Relaxed surfaces of Ba3VO5 (I4/mcm)

Miller indices refer to the conventional cell with roughly a = 7.3 Å, c = 11.9 Å. A slab's termination, or an adsorbate's site, needn't be the most stable one. Unless it was free, the lattice is the bulk crystal's, which may come from another functional.

A (112) slab with CO added as an adsorbate (Ba12CO21V4), relaxed in r2SCAN+U with the first 12 atoms held:
38
Lattice="7.8594 0 0 0 10.2805 0 0 0 23.5769" pbc="T T F"
Ba 5.128 0.768 6.713
O 7.43 2.021 6.856
Ba 1.041 10.204 6.932
Ba 3.847 7.182 7.767
O 6.403 9.099 8.034
O 3.186 0.163 8.156
O 6.359 6.357 8.177
O 1.056 7.798 8.234
V 7.301 2.583 8.526
V 7.228 7.705 8.656
O 5.529 2.32 8.871
O 3.499 5.186 8.966
Ba 2.943 2.703 9.049
O 0.357 1.222 9.377
O 0.093 3.941 9.488
Ba 1.63 5.886 10.43
O 7.259 7.736 10.389
O 3.896 7.821 10.408
Ba 5.521 5.073 10.489
Ba 1.853 9.572 10.515
Ba 5.665 0.061 10.556
O 3.266 1.272 11.372
O 2.927 3.952 11.684
Ba 0.533 2.586 11.834
O 5.699 2.738 12.049
V 4.028 7.66 12.226
V 3.934 2.594 12.377
O 0.009 -0.001 12.458
O 2.263 7.437 12.608
O 5.068 8.971 12.655
O 4.863 6.222 12.953
Ba 7.29 7.684 13.199
O 0.192 4.897 13.28
C 7.718 0.148 13.784
Ba 2.547 5.226 14.015
O 3.829 2.989 14.088
O 7.666 1.37 14.184
Ba 6.305 3.582 14.45

A (112) slab with CO added as an adsorbate (Ba12CO21V4, net moment 2 μB), relaxed in r2SCAN+U with the first 12 atoms held:
38
Lattice="7.8594 0 0 0 10.2805 0 0 0 23.5769" pbc="T T F"
Ba 5.128 0.768 6.713
O 7.43 2.021 6.856
Ba 1.041 10.204 6.932
Ba 3.847 7.182 7.767
O 6.403 9.099 8.034
O 3.186 0.163 8.156
O 6.359 6.357 8.177
O 1.056 7.798 8.234
V 7.301 2.583 8.526
V 7.228 7.705 8.656
O 5.529 2.32 8.871
O 3.499 5.186 8.966
Ba 2.93 2.715 9.118
O 0.418 1.244 9.317
O 0.086 3.928 9.515
O 7.219 7.698 10.382
Ba 5.586 5.074 10.452
Ba 1.546 5.836 10.5
Ba 1.86 9.621 10.482
Ba 5.71 0.098 10.573
O 3.982 7.694 10.627
O 3.328 1.264 11.458
O 2.827 3.911 11.728
Ba 0.428 2.389 11.956
O 5.699 2.847 12.118
O 7.823 10.199 12.058
V 3.928 2.638 12.443
V 3.992 7.681 12.354
O 0.079 5.295 12.838
O 2.32 7.654 12.812
O 4.894 9.007 12.849
O 4.759 6.262 12.978
Ba 7.416 8.111 13.147
O 3.813 3.121 14.124
Ba 2.243 5.149 14.055
Ba 6.15 4.353 14.274
C 0.606 2.962 15.39
O 0.715 2.038 16.097
